Relaxed structures from a DFT study of these cases:
- Mo(CO)6 adsorbed on a full inhibitor layer of benzaldehyde (bound by benzaldehyde → C7H5O* + ½ H2; 2.0 per nm²) on bare W(110)
- the reaction Mo(CO)6 → Mo(CO)5* + CO* at a full inhibitor layer of benzaldehyde (bound by benzaldehyde → C7H5O* + ½ H2; 2.0 per nm²) on bare W(110)
- the reaction [C7H5O]* + Mo(CO)6 → [C7H5O]Mo(CO)5* + CO at a full inhibitor layer of benzaldehyde (bound by benzaldehyde → C7H5O* + ½ H2; 2.0 per nm²) on bare W(110)
- Mo(CO)6 adsorbed on a full inhibitor layer of benzaldehyde (bound by benzaldehyde → C7H5O* + ½ H2; 2.0 per nm²), less one molecule per cell, on bare W(110)
- the reaction Mo(CO)6 → Mo(CO)5* + CO* at a full inhibitor layer of benzaldehyde (bound by benzaldehyde → C7H5O* + ½ H2; 2.0 per nm²), less one molecule per cell, on bare W(110)

They can include metastable forms and reference structures, such as a clean host or a free molecule. Learned potentials proposed many of the starting structures, and made any amorphous part.

A slab (C27H15MoO9W84), relaxed in r2SCAN+rVV10 with the first 42 atoms held:
136
Lattice="12.9382 0 0 -5.9863 11.47 0 0 0 27.5" pbc="T T F"
W 3.862 0.273 6
W 11.586 0.819 6
W 6.373 1.365 6
W 1.159 1.912 6
W 8.883 2.458 6
W 3.669 3.004 6
W -1.545 3.55 6
W 6.179 4.096 6
W 0.965 4.643 6
W 8.69 5.189 6
W 3.476 5.735 6
W -1.738 6.281 6
W 5.986 6.827 6
W 0.772 7.374 6
W 8.497 7.92 6
W 3.283 8.466 6
W -1.931 9.012 6
W 5.793 9.558 6
W 0.579 10.104 6
W -4.635 10.651 6
W 3.09 11.197 6
W 0 0 8.235
W 7.724 0.546 8.235
W 2.51 1.092 8.235
W 10.235 1.639 8.235
W 5.021 2.185 8.235
W -0.193 2.731 8.235
W 7.531 3.277 8.235
W 2.317 3.823 8.235
W 10.042 4.37 8.235
W 4.828 4.916 8.235
W -0.386 5.462 8.235
W 7.338 6.008 8.235
W 2.124 6.554 8.235
W -3.09 7.101 8.235
W 4.635 7.647 8.235
W -0.579 8.193 8.235
W 7.145 8.739 8.235
W 1.931 9.285 8.235
W -3.283 9.832 8.235
W 4.441 10.378 8.235
W -0.772 10.924 8.235
W 11.588 0.816 10.446
W 0.773 7.37 10.44
W 5.804 9.546 10.435
W -4.649 10.667 10.441
W 3.866 0.269 10.466
W 6.389 1.39 10.479
W 1.158 1.93 10.477
W 8.884 2.457 10.475
W 3.676 3.012 10.505
W -1.534 3.564 10.472
W 6.168 4.078 10.489
W 0.98 4.663 10.49
W 8.675 5.177 10.48
W 3.479 5.728 10.476
W -1.753 6.302 10.45
W 5.977 6.805 10.476
W 8.498 7.929 10.452
W 3.289 8.474 10.472
W -1.926 8.992 10.454
W 0.587 10.104 10.477
W 3.106 11.216 10.492
W -0.166 2.682 12.627
W -0.398 5.49 12.647
W 7.37 6.037 12.582
W 7.142 8.685 12.606
W 1.847 9.281 12.632
W -3.296 9.818 12.61
W -0.785 10.974 12.556
W 7.75 0.549 12.737
W 2.535 1.072 12.734
W 10.366 1.701 12.677
W 5.03 2.185 12.68
W 2.327 3.845 12.739
W 10.059 4.383 12.701
W 2.117 6.694 12.684
W -3.125 7.069 12.685
W 4.637 7.668 12.693
W 4.455 10.367 12.67
W -5.96 11.456 12.668
W 7.569 3.273 12.777
W 4.811 4.936 12.792
W -0.597 8.218 12.759
C 0.794 4.715 14.256
C -2.534 8.358 14.309
C 3.187 11.039 14.266
O 0.852 3.335 14.367
O 1.926 10.47 14.384
C -4.743 9.555 14.521
O -1.194 8.393 14.646
C 9.147 0.959 14.733
C 2.039 5.303 14.745
H 7.724 8.565 14.73
C -3.3 9.551 14.749
C -2.68 10.866 14.691
C 7.875 1.654 14.844
C 10.317 3.128 14.845
C 9.049 3.829 14.839
C 3.241 4.475 14.848
C 4.631 6.522 14.849
C -5.569 10.732 14.821
C 1.08 0.518 14.891
C 2.528 0.635 14.881
C 10.378 1.69 14.884
O 5.034 2.101 14.87
C 2.125 6.728 14.905
C 3.43 7.33 14.859
C 7.811 3.091 14.982
C 4.546 5.081 14.999
H -1.615 10.91 14.957
H 7.053 1.068 15.227
H 3.11 3.476 15.245
H -1.75 3.667 15.201
H 9.047 4.847 15.213
H 5.537 6.982 15.226
H 3.508 8.355 15.202
H 11.227 1.191 15.329
H 0.551 1.357 15.322
H 1.282 7.265 15.317
H 6.453 10.584 15.381
H 2.922 1.408 15.53
H 7.03 3.531 15.588
H 5.285 4.593 15.623
C 5.059 1.934 16.023
O 0.429 10.142 17.36
C -0.015 11.164 17.596
Mo 5.17 1.551 18.022
O 2.263 0.215 18.126
C 3.292 0.703 18.058
C 7.073 2.324 18.128
O 8.136 2.728 18.237
C 4.361 3.404 18.405
O 3.911 4.435 18.593
C 5.31 1.148 20.035
O 5.392 0.923 21.152

A slab (C27H15MoO9W84), relaxed in r2SCAN+rVV10 with the first 42 atoms held:
136
Lattice="12.9382 0 0 -5.9863 11.47 0 0 0 27.5" pbc="T T F"
W 3.862 0.273 6
W 11.586 0.819 6
W 6.373 1.365 6
W 1.159 1.912 6
W 8.883 2.458 6
W 3.669 3.004 6
W -1.545 3.55 6
W 6.179 4.096 6
W 0.965 4.643 6
W 8.69 5.189 6
W 3.476 5.735 6
W -1.738 6.281 6
W 5.986 6.827 6
W 0.772 7.374 6
W 8.497 7.92 6
W 3.283 8.466 6
W -1.931 9.012 6
W 5.793 9.558 6
W 0.579 10.104 6
W -4.635 10.651 6
W 3.09 11.197 6
W 0 0 8.235
W 7.724 0.546 8.235
W 2.51 1.092 8.235
W 10.235 1.639 8.235
W 5.021 2.185 8.235
W -0.193 2.731 8.235
W 7.531 3.277 8.235
W 2.317 3.823 8.235
W 10.042 4.37 8.235
W 4.828 4.916 8.235
W -0.386 5.462 8.235
W 7.338 6.008 8.235
W 2.124 6.554 8.235
W -3.09 7.101 8.235
W 4.635 7.647 8.235
W -0.579 8.193 8.235
W 7.145 8.739 8.235
W 1.931 9.285 8.235
W -3.283 9.832 8.235
W 4.441 10.378 8.235
W -0.772 10.924 8.235
W 0.766 7.37 10.433
W 5.799 9.55 10.45
W -4.653 10.673 10.442
W 3.863 0.256 10.454
W 11.59 0.824 10.455
W 6.395 1.385 10.468
W 1.159 1.931 10.481
W 8.889 2.458 10.48
W 3.693 3.008 10.477
W -1.533 3.567 10.484
W 6.189 4.092 10.458
W 0.977 4.653 10.482
W 8.677 5.18 10.485
W 3.48 5.73 10.475
W -1.76 6.297 10.454
W 5.973 6.804 10.488
W 8.494 7.932 10.456
W 3.284 8.465 10.484
W -1.928 8.993 10.456
W 0.592 10.099 10.492
W 3.104 11.212 10.506
W 5.048 2.199 12.576
W -0.134 2.74 12.635
W -0.437 5.55 12.649
W 7.365 6.056 12.591
W 2.083 6.6 12.628
W 7.122 8.702 12.609
W -3.306 9.835 12.603
W -0.797 11.002 12.573
W 0.041 0.02 12.69
W 7.74 0.547 12.746
W 2.569 1.098 12.738
W 10.367 1.712 12.689
W 2.443 3.797 12.699
W 10.041 4.391 12.716
W -3.145 7.084 12.698
W -0.614 8.237 12.748
W 1.858 9.239 12.665
W 4.458 10.389 12.693
W 7.546 3.267 12.775
W 4.827 4.93 12.779
W 4.622 7.696 12.752
O 0.988 3.676 14.225
C 0.966 5.112 14.215
C -2.57 8.39 14.309
C 3.171 11.072 14.272
O 1.921 10.476 14.382
C -4.755 9.669 14.516
O -1.227 8.419 14.634
C 9.1 0.988 14.737
H 7.662 8.707 14.74
C -3.31 9.6 14.74
C -2.637 10.892 14.654
C 3.369 4.703 14.76
C 2.211 5.635 14.765
C -5.526 10.884 14.836
C 1.186 0.645 14.91
C 2.635 0.69 14.9
C 7.822 1.681 14.858
C 10.337 1.721 14.889
C 10.274 3.163 14.866
C 9.009 3.856 14.87
C 2.436 7.037 14.904
H -1.564 10.897 14.907
C 7.77 3.115 15
C 4.711 5.217 14.994
C 4.882 6.643 15.089
C 3.803 7.533 15.058
H 6.971 1.117 15.221
H -1.795 3.7 15.23
H 3.188 3.718 15.185
H 9.001 4.875 15.239
H 1.617 7.659 15.239
H 0.689 1.51 15.334
H 11.172 1.221 15.357
H 5.851 7.011 15.403
H 3.941 8.544 15.418
H 6.513 10.768 15.431
H 3.107 1.448 15.508
H 5.398 4.595 15.549
H 6.978 3.548 15.592
O 5.071 2.272 16.531
O 0.656 9.254 16.841
C 5.085 1.4 17.276
C 0.072 10.027 17.438
O -3.798 10.4 17.786
C -2.749 10.743 18.073
Mo -0.881 11.388 18.672
C 6.956 0.57 19.267
O 7.987 0.944 19.585
C 4.22 1.214 19.987
C -0.872 9.956 20.153
O 3.739 1.938 20.727
O -0.866 9.172 20.981

A slab (C27H15MoO9W84), relaxed in r2SCAN+rVV10 with the first 42 atoms held:
136
Lattice="12.9382 0 0 -5.9863 11.47 0 0 0 27.5" pbc="T T F"
W 3.862 0.273 6
W 11.586 0.819 6
W 6.373 1.365 6
W 1.159 1.912 6
W 8.883 2.458 6
W 3.669 3.004 6
W -1.545 3.55 6
W 6.179 4.096 6
W 0.965 4.643 6
W 8.69 5.189 6
W 3.476 5.735 6
W -1.738 6.281 6
W 5.986 6.827 6
W 0.772 7.374 6
W 8.497 7.92 6
W 3.283 8.466 6
W -1.931 9.012 6
W 5.793 9.558 6
W 0.579 10.104 6
W -4.635 10.651 6
W 3.09 11.197 6
W 0 0 8.235
W 7.724 0.546 8.235
W 2.51 1.092 8.235
W 10.235 1.639 8.235
W 5.021 2.185 8.235
W -0.193 2.731 8.235
W 7.531 3.277 8.235
W 2.317 3.823 8.235
W 10.042 4.37 8.235
W 4.828 4.916 8.235
W -0.386 5.462 8.235
W 7.338 6.008 8.235
W 2.124 6.554 8.235
W -3.09 7.101 8.235
W 4.635 7.647 8.235
W -0.579 8.193 8.235
W 7.145 8.739 8.235
W 1.931 9.285 8.235
W -3.283 9.832 8.235
W 4.441 10.378 8.235
W -0.772 10.924 8.235
W 11.585 0.829 10.448
W -1.769 6.298 10.438
W 0.767 7.359 10.424
W 5.802 9.543 10.446
W -4.651 10.678 10.423
W 3.869 0.253 10.461
W 6.388 1.377 10.472
W 1.155 1.933 10.479
W 8.887 2.459 10.477
W 3.692 3.003 10.478
W -1.532 3.569 10.497
W 6.198 4.101 10.466
W 0.974 4.651 10.481
W 8.696 5.192 10.515
W 3.481 5.72 10.473
W 5.965 6.806 10.478
W 8.496 7.92 10.491
W 3.288 8.457 10.469
W -1.935 8.988 10.475
W 0.593 10.11 10.479
W 3.103 11.206 10.499
W 5.049 2.179 12.565
W -0.134 2.738 12.644
W 7.299 6.008 12.618
W 2.088 6.599 12.623
W -0.567 8.208 12.638
W 7.109 8.746 12.593
W 1.897 9.225 12.627
W -3.364 9.892 12.614
W -0.767 10.955 12.606
W 0.004 0.033 12.655
W 2.565 1.118 12.727
W 10.347 1.7 12.684
W 2.423 3.806 12.706
W 10.047 4.368 12.732
W -0.442 5.58 12.657
W 4.629 7.682 12.735
W 4.452 10.376 12.683
W 7.741 0.525 12.751
W 7.552 3.243 12.774
W 4.796 4.925 12.777
W -3.073 7.166 12.889
O 0.981 3.664 14.243
C 0.942 5.085 14.216
C 8.633 6.571 14.272
C -2.422 8.771 14.288
O -1.069 9.226 14.325
C 3.112 10.966 14.257
O 1.868 10.378 14.382
C -4.8 9.768 14.528
C 9.069 0.88 14.722
C -2.803 11.204 14.72
C 3.36 4.744 14.782
C 2.172 5.638 14.762
H 7.659 8.814 14.814
C -3.338 9.837 14.806
C -5.647 10.934 14.838
C 0.939 0.754 14.894
C 2.38 0.918 14.921
C 7.811 1.601 14.878
C 10.338 1.559 14.872
C 10.33 2.99 14.853
C 9.083 3.719 14.858
C 2.333 7.05 14.901
C 7.814 3.034 15.008
C 4.683 5.321 14.98
O 7.733 6.219 15.012
H -1.76 11.307 15.002
C 4.788 6.759 15.098
C 3.672 7.589 15.077
H -1.733 3.505 15.232
H 3.209 3.77 15.237
H 1.486 7.639 15.231
H 11.148 1.022 15.338
H 6.956 1.058 15.267
H 0.361 1.572 15.31
H 9.12 4.694 15.314
H 5.734 7.162 15.426
H 3.772 8.615 15.403
H 6.372 10.747 15.38
H 2.786 1.725 15.517
H 5.418 4.739 15.523
H 7.058 3.514 15.614
O -1.783 5.812 16.569
C -2.161 6.887 16.687
Mo -2.828 8.782 17.095
C -0.897 9.489 17.08
O 0.174 9.884 17.165
C 8.189 8.137 17.305
O 7.108 7.826 17.529
C -3.485 10.617 17.716
O 2.138 0.145 18.145
C -2.579 8.358 18.986
O -2.435 8.113 20.102

A slab (C27H15MoO9W84), relaxed in r2SCAN+rVV10 with the first 42 atoms held:
136
Lattice="12.9382 0 0 -5.9863 11.47 0 0 0 27.5" pbc="T T F"
W 3.862 0.273 6
W 11.586 0.819 6
W 6.373 1.365 6
W 1.159 1.912 6
W 8.883 2.458 6
W 3.669 3.004 6
W -1.545 3.55 6
W 6.179 4.096 6
W 0.965 4.643 6
W 8.69 5.189 6
W 3.476 5.735 6
W -1.738 6.281 6
W 5.986 6.827 6
W 0.772 7.374 6
W 8.497 7.92 6
W 3.283 8.466 6
W -1.931 9.012 6
W 5.793 9.558 6
W 0.579 10.104 6
W -4.635 10.651 6
W 3.09 11.197 6
W 0 0 8.235
W 7.724 0.546 8.235
W 2.51 1.092 8.235
W 10.235 1.639 8.235
W 5.021 2.185 8.235
W -0.193 2.731 8.235
W 7.531 3.277 8.235
W 2.317 3.823 8.235
W 10.042 4.37 8.235
W 4.828 4.916 8.235
W -0.386 5.462 8.235
W 7.338 6.008 8.235
W 2.124 6.554 8.235
W -3.09 7.101 8.235
W 4.635 7.647 8.235
W -0.579 8.193 8.235
W 7.145 8.739 8.235
W 1.931 9.285 8.235
W -3.283 9.832 8.235
W 4.441 10.378 8.235
W -0.772 10.924 8.235
W -1.766 6.299 10.446
W 0.764 7.371 10.431
W -4.645 10.671 10.445
W 3.863 0.256 10.455
W 11.593 0.819 10.457
W 6.396 1.391 10.472
W 1.159 1.928 10.479
W 8.89 2.453 10.484
W 3.697 3.011 10.475
W -1.527 3.559 10.484
W 6.203 4.114 10.471
W 0.979 4.653 10.482
W 8.697 5.161 10.463
W 3.48 5.729 10.482
W 5.952 6.82 10.462
W 8.486 7.921 10.465
W 3.276 8.465 10.491
W -1.933 8.999 10.453
W 5.802 9.551 10.454
W 0.588 10.103 10.487
W 3.102 11.207 10.505
W 5.052 2.231 12.581
W -0.131 2.725 12.634
W -0.448 5.54 12.634
W 7.361 6.04 12.647
W 2.063 6.617 12.643
W 7.104 8.732 12.603
W -3.306 9.815 12.619
W -0.801 11.013 12.571
W 0.059 0.009 12.717
W 7.737 0.546 12.747
W 2.578 1.106 12.716
W 10.374 1.688 12.686
W 2.433 3.81 12.704
W 10.057 4.364 12.699
W -3.136 7.076 12.693
W 4.607 7.7 12.748
W -0.619 8.236 12.722
W 1.847 9.244 12.662
W 4.454 10.375 12.696
W 7.567 3.259 12.805
W 4.797 4.942 12.777
O 0.991 3.621 14.239
C 0.91 5.038 14.211
C -2.525 8.395 14.281
C 3.137 11.023 14.264
O 1.884 10.448 14.385
C -4.726 9.716 14.521
C -2.57 10.933 14.539
C 7.608 6.323 14.59
O -1.188 8.383 14.619
C 9.1 0.937 14.728
C 3.346 4.801 14.786
C 2.114 5.631 14.767
H 7.658 8.794 14.786
C -3.258 9.621 14.786
H -1.494 10.933 14.807
C 1.278 0.695 14.901
C 2.727 0.729 14.864
C 10.366 1.609 14.892
C 7.844 1.671 14.877
C 10.372 3.037 14.875
C 9.137 3.781 14.857
C 2.187 7.044 14.937
C -5.465 10.945 14.853
C 7.86 3.105 15.022
C 4.636 5.455 14.974
C 4.653 6.903 15.119
C 3.486 7.652 15.114
H -1.682 3.548 15.237
H 6.987 1.137 15.274
H 11.188 1.061 15.327
H 0.803 1.564 15.34
H 3.249 3.823 15.251
H 9.196 4.782 15.257
H 1.301 7.58 15.254
H 3.527 8.689 15.421
H 3.228 1.447 15.503
H 5.391 4.913 15.533
H 5.55 7.369 15.499
H 6.609 10.844 15.502
H 7.109 3.586 15.635
O 7.677 6.402 15.753
O -2.339 6.049 16.9
C -2.634 7.151 17.006
C -1.092 9.587 17.204
O 0.02 9.864 17.198
Mo -3.088 9.13 17.31
C 7.854 8.759 17.489
O 6.724 8.609 17.632
C -3.505 11.07 17.766
O 2.254 0.668 18.123
C -2.886 8.831 19.23
O -2.771 8.655 20.363

A slab (C21H15O3W84), relaxed in r2SCAN+rVV10 with the first 42 atoms held:
123
Lattice="12.9382 0 0 -5.9863 11.47 0 0 0 22.5" pbc="T T F"
W 3.862 0.273 6
W 11.586 0.819 6
W 6.373 1.365 6
W 1.159 1.912 6
W 8.883 2.458 6
W 3.669 3.004 6
W -1.545 3.55 6
W 6.179 4.096 6
W 0.965 4.643 6
W 8.69 5.189 6
W 3.476 5.735 6
W -1.738 6.281 6
W 5.986 6.827 6
W 0.772 7.374 6
W 8.497 7.92 6
W 3.283 8.466 6
W -1.931 9.012 6
W 5.793 9.558 6
W 0.579 10.104 6
W -4.635 10.651 6
W 3.09 11.197 6
W 0 0 8.235
W 7.724 0.546 8.235
W 2.51 1.092 8.235
W 10.235 1.639 8.235
W 5.021 2.185 8.235
W -0.193 2.731 8.235
W 7.531 3.277 8.235
W 2.317 3.823 8.235
W 10.042 4.37 8.235
W 4.828 4.916 8.235
W -0.386 5.462 8.235
W 7.338 6.008 8.235
W 2.124 6.554 8.235
W -3.09 7.101 8.235
W 4.635 7.647 8.235
W -0.579 8.193 8.235
W 7.145 8.739 8.235
W 1.931 9.285 8.235
W -3.283 9.832 8.235
W 4.441 10.378 8.235
W -0.772 10.924 8.235
W 0.767 7.37 10.432
W -4.652 10.674 10.444
W 3.863 0.255 10.454
W 11.59 0.823 10.457
W 6.395 1.384 10.467
W 1.159 1.93 10.481
W 8.888 2.458 10.479
W 3.693 3.008 10.475
W -1.534 3.566 10.483
W 6.188 4.092 10.458
W 0.976 4.653 10.481
W 8.676 5.18 10.485
W 3.479 5.729 10.474
W -1.761 6.297 10.453
W 5.973 6.805 10.488
W 8.493 7.932 10.456
W 3.285 8.465 10.485
W -1.928 8.993 10.455
W 5.8 9.551 10.452
W 0.593 10.099 10.49
W 3.104 11.211 10.507
W 5.047 2.199 12.572
W -0.136 2.74 12.634
W -0.438 5.547 12.643
W 7.365 6.057 12.592
W 2.082 6.601 12.628
W 7.124 8.704 12.612
W -3.304 9.833 12.604
W -0.796 10.999 12.572
W 0.048 0.022 12.698
W 7.741 0.544 12.748
W 2.573 1.101 12.738
W 10.364 1.714 12.692
W 2.443 3.796 12.698
W 10.035 4.388 12.716
W -3.146 7.083 12.697
W -0.613 8.234 12.744
W 1.861 9.235 12.664
W 4.459 10.39 12.695
W 7.541 3.267 12.773
W 4.825 4.931 12.781
W 4.622 7.698 12.753
O 0.987 3.68 14.223
C 0.961 5.115 14.213
C -2.562 8.381 14.309
C 3.163 11.062 14.274
O 1.917 10.459 14.386
C -4.739 9.676 14.521
O -1.217 8.4 14.63
C -2.608 10.879 14.649
C 9.085 0.978 14.738
H 7.667 8.721 14.748
C -3.294 9.595 14.742
C 3.362 4.711 14.758
C 2.203 5.642 14.765
C -5.497 10.901 14.838
C 1.233 0.657 14.908
C 2.684 0.685 14.901
C 7.803 1.664 14.864
C 10.32 1.719 14.888
C 10.251 3.16 14.861
C 8.979 3.848 14.862
C 2.424 7.045 14.907
H -1.535 10.868 14.9
C 7.746 3.099 14.999
C 4.705 5.226 14.993
C 4.871 6.655 15.091
C 3.79 7.542 15.063
H 6.958 1.099 15.239
H -1.823 3.702 15.23
H 3.176 3.727 15.183
H 8.967 4.865 15.235
H 1.603 7.666 15.245
H 0.744 1.527 15.331
H 11.155 1.224 15.364
H 5.839 7.025 15.41
H 3.928 8.552 15.424
H 6.549 10.797 15.447
H 3.172 1.422 15.53
H 6.954 3.53 15.594
H 5.39 4.611 15.561

A slab (C27H15MoO9W84), relaxed in r2SCAN+rVV10 with the first 42 atoms held:
136
Lattice="12.9382 0 0 -5.9863 11.47 0 0 0 27.5" pbc="T T F"
W 3.862 0.273 6
W 11.586 0.819 6
W 6.373 1.365 6
W 1.159 1.912 6
W 8.883 2.458 6
W 3.669 3.004 6
W -1.545 3.55 6
W 6.179 4.096 6
W 0.965 4.643 6
W 8.69 5.189 6
W 3.476 5.735 6
W -1.738 6.281 6
W 5.986 6.827 6
W 0.772 7.374 6
W 8.497 7.92 6
W 3.283 8.466 6
W -1.931 9.012 6
W 5.793 9.558 6
W 0.579 10.104 6
W -4.635 10.651 6
W 3.09 11.197 6
W 0 0 8.235
W 7.724 0.546 8.235
W 2.51 1.092 8.235
W 10.235 1.639 8.235
W 5.021 2.185 8.235
W -0.193 2.731 8.235
W 7.531 3.277 8.235
W 2.317 3.823 8.235
W 10.042 4.37 8.235
W 4.828 4.916 8.235
W -0.386 5.462 8.235
W 7.338 6.008 8.235
W 2.124 6.554 8.235
W -3.09 7.101 8.235
W 4.635 7.647 8.235
W -0.579 8.193 8.235
W 7.145 8.739 8.235
W 1.931 9.285 8.235
W -3.283 9.832 8.235
W 4.441 10.378 8.235
W -0.772 10.924 8.235
W 11.592 0.813 10.448
W 6.368 1.389 10.45
W 5.804 9.551 10.446
W -4.647 10.669 10.445
W 3.855 0.254 10.453
W 1.153 1.927 10.484
W 8.881 2.461 10.464
W 3.674 3.01 10.49
W -1.543 3.557 10.486
W 6.18 4.104 10.462
W 0.979 4.662 10.493
W 8.682 5.174 10.487
W 3.479 5.732 10.477
W -1.747 6.295 10.454
W 5.981 6.809 10.477
W 0.784 7.387 10.464
W 8.5 7.928 10.455
W 3.289 8.48 10.489
W -1.917 8.99 10.457
W 0.58 10.105 10.48
W 3.102 11.201 10.48
W 7.696 0.59 12.623
W 5.013 2.189 12.564
W -0.171 2.668 12.64
W 7.372 6.04 12.595
W 7.144 8.688 12.612
W -3.284 9.814 12.598
W -0.78 10.988 12.6
W 2.568 1.072 12.743
W 10.322 1.661 12.678
W 2.326 3.828 12.738
W 10.057 4.363 12.72
W -0.396 5.478 12.658
W 2.131 6.688 12.679
W -3.126 7.05 12.686
W 4.652 7.657 12.695
W 4.453 10.361 12.667
W -5.936 11.462 12.691
W 7.54 3.288 12.763
W 4.815 4.904 12.781
W -0.582 8.215 12.761
W 1.871 9.354 12.756
C 3.002 10.809 14.225
C 0.811 4.701 14.258
C -2.516 8.333 14.295
O 0.852 3.322 14.363
C -4.702 9.583 14.527
C 8.932 0.796 14.573
O -1.18 8.34 14.648
C -2.598 10.834 14.631
C 7.686 1.571 14.749
C 2.067 5.266 14.738
H 7.731 8.612 14.743
C -3.257 9.537 14.731
C 10.193 1.481 14.84
C 10.218 2.921 14.831
C 8.979 3.685 14.834
C 3.257 4.416 14.843
C 4.69 6.431 14.843
C 3.506 7.261 14.803
O 2.167 9.909 14.842
C -5.48 10.789 14.841
C 1.223 0.548 14.947
C 2.668 0.62 14.909
C 2.186 6.688 14.869
H -1.522 10.844 14.877
C 7.722 2.993 14.979
C 4.568 5.001 15
H 6.806 1.052 15.115
H 3.586 8.289 15.131
H 3.128 3.413 15.231
H 5.596 6.881 15.231
H 10.976 0.937 15.347
H 11.093 3.401 15.256
H 9.021 4.685 15.251
H 1.361 7.253 15.276
H 0.713 1.396 15.383
H 6.553 10.664 15.426
H 3.146 1.344 15.559
H 6.955 3.439 15.595
H 5.3 4.488 15.607
C -2.161 6.017 16.67
C 0.086 10.937 17.132
O 5.077 0.034 17.23
O -2.508 6.921 17.245
Mo 1.921 10.056 17.171
C 3.828 9.32 17.339
C 8.667 0.455 17.439
C 1.052 8.217 17.423
O 4.906 8.96 17.494
O 9.039 1.487 17.78
O 0.565 7.241 17.776
C 1.81 10.091 19.122
O 1.745 10.105 20.272

A slab (C26H15MoO8W84), relaxed in r2SCAN+rVV10 with the first 42 atoms held:
134
Lattice="12.9382 0 0 -5.9863 11.47 0 0 0 27.5" pbc="T T F"
W 3.862 0.273 6
W 11.586 0.819 6
W 6.373 1.365 6
W 1.159 1.912 6
W 8.883 2.458 6
W 3.669 3.004 6
W -1.545 3.55 6
W 6.179 4.096 6
W 0.965 4.643 6
W 8.69 5.189 6
W 3.476 5.735 6
W -1.738 6.281 6
W 5.986 6.827 6
W 0.772 7.374 6
W 8.497 7.92 6
W 3.283 8.466 6
W -1.931 9.012 6
W 5.793 9.558 6
W 0.579 10.104 6
W -4.635 10.651 6
W 3.09 11.197 6
W 0 0 8.235
W 7.724 0.546 8.235
W 2.51 1.092 8.235
W 10.235 1.639 8.235
W 5.021 2.185 8.235
W -0.193 2.731 8.235
W 7.531 3.277 8.235
W 2.317 3.823 8.235
W 10.042 4.37 8.235
W 4.828 4.916 8.235
W -0.386 5.462 8.235
W 7.338 6.008 8.235
W 2.124 6.554 8.235
W -3.09 7.101 8.235
W 4.635 7.647 8.235
W -0.579 8.193 8.235
W 7.145 8.739 8.235
W 1.931 9.285 8.235
W -3.283 9.832 8.235
W 4.441 10.378 8.235
W -0.772 10.924 8.235
W 11.591 0.813 10.448
W 5.803 9.552 10.446
W -4.648 10.67 10.445
W 3.854 0.254 10.453
W 6.368 1.389 10.45
W 1.152 1.928 10.484
W 8.881 2.461 10.464
W 3.674 3.01 10.491
W -1.542 3.557 10.486
W 6.18 4.104 10.463
W 0.98 4.662 10.494
W 8.682 5.173 10.487
W 3.48 5.732 10.478
W -1.747 6.295 10.455
W 5.981 6.808 10.476
W 0.785 7.386 10.463
W 8.5 7.928 10.454
W 3.289 8.479 10.489
W -1.918 8.99 10.457
W 0.579 10.106 10.478
W 3.102 11.201 10.481
W 7.695 0.59 12.624
W 5.015 2.188 12.565
W -0.17 2.669 12.641
W 7.372 6.04 12.594
W 7.143 8.688 12.609
W -3.286 9.815 12.598
W -0.78 10.988 12.6
W 2.567 1.073 12.744
W 10.323 1.658 12.678
W 2.326 3.831 12.739
W 10.06 4.362 12.72
W -0.396 5.479 12.659
W 2.131 6.688 12.685
W -3.128 7.05 12.686
W 4.652 7.656 12.694
W 4.448 10.36 12.669
W -5.937 11.462 12.69
W 7.546 3.289 12.766
W 4.817 4.902 12.78
W -0.582 8.216 12.755
W 1.869 9.352 12.753
C 2.991 10.799 14.23
C 0.816 4.71 14.262
C -2.528 8.336 14.296
O 0.855 3.33 14.363
C -4.712 9.589 14.521
C 8.929 0.787 14.582
O -1.19 8.354 14.632
C -2.605 10.835 14.639
C 7.693 1.579 14.749
C 2.075 5.271 14.743
H 7.72 8.618 14.735
C -3.268 9.54 14.732
C 10.195 1.465 14.842
C 10.232 2.905 14.834
C 9.002 3.683 14.842
C 3.26 4.416 14.845
C 4.704 6.423 14.843
C 3.525 7.261 14.799
O 2.153 9.89 14.833
C -5.489 10.795 14.838
C 1.216 0.554 14.943
C 2.662 0.623 14.91
C 2.201 6.694 14.878
H -1.53 10.842 14.888
C 7.738 3.001 14.981
C 4.573 4.995 15.002
H 6.802 1.069 15.096
H 3.615 8.289 15.129
H 3.129 3.413 15.232
H 5.615 6.866 15.228
H 10.978 0.917 15.345
H 11.119 3.369 15.251
H 9.052 4.684 15.26
H 1.39 7.261 15.312
H 0.707 1.403 15.378
H 6.544 10.672 15.423
H 3.14 1.348 15.558
H 6.973 3.449 15.599
H 5.305 4.475 15.603
C 0.041 11.284 17.001
O 5.168 0.575 17.109
Mo 1.606 9.995 17.107
C 0.313 8.393 17.151
O -0.392 7.523 17.388
C 8.8 0.123 17.472
C 3.178 8.757 17.568
O 9.427 1.012 17.842
O 4.03 8.096 17.957
C 1.273 10.044 19.032
O 1.078 10.077 20.167
